Relaxed surfaces of Ga2Al5O12Ir (P-1)

Miller indices refer to the conventional cell with roughly a = 12.0 Å, b = 6.0 Å, c = 5.7 Å, alpha = 90.0°, beta = 103.5°, gamma = 89.9°. A slab's termination, or an adsorbate's site, needn't be the most stable one. Unless it was free, the lattice is the bulk crystal's, which may come from another functional.

A (100) slab (10 Al, 4 Ga, 2 Ir and 24 O atoms), relaxed in r2SCAN:
40
Lattice="5.7018 0 0 0.0047 5.9734 0 0 0 24.2836" pbc="T T F"
O 1.906 2.178 7.23
O 5.141 2.186 7.214
O 1.858 5.181 7.213
O 5.19 5.176 7.202
Al 0.666 0.709 7.457
Al 0.671 3.665 7.482
Al 3.528 2.168 8.02
Ga 3.526 5.191 8.018
O 3.51 3.631 8.994
O 3.56 0.744 9.088
O 0.656 0.748 9.263
O 0.654 3.637 9.313
Al 0.729 2.174 10.278
Ga 0.7 5.194 10.276
Al 3.5 0.711 10.986
Ir 3.529 3.705 11.045
O 2.256 2.08 11.125
O 2.298 5.304 11.119
O 4.867 2.091 11.178
O 4.831 5.292 11.245
O 3.7 0.622 13.039
O 3.664 3.824 13.106
O 0.532 0.61 13.165
Ir 5.003 2.209 13.238
O 0.573 3.834 13.159
Al 5.032 5.203 13.298
Ga 2.13 0.72 14.008
Al 2.101 3.74 14.006
O 2.176 2.277 14.971
O 2.174 5.166 15.021
O 4.972 5.171 15.195
O 5.021 2.284 15.29
Ga 5.005 0.723 16.265
Al 5.004 3.747 16.264
Al 2.159 2.249 16.801
Al 2.163 5.205 16.827
O 0.971 0.734 17.071
O 3.342 0.738 17.082
O 0.924 3.737 17.053
O 3.39 3.729 17.07
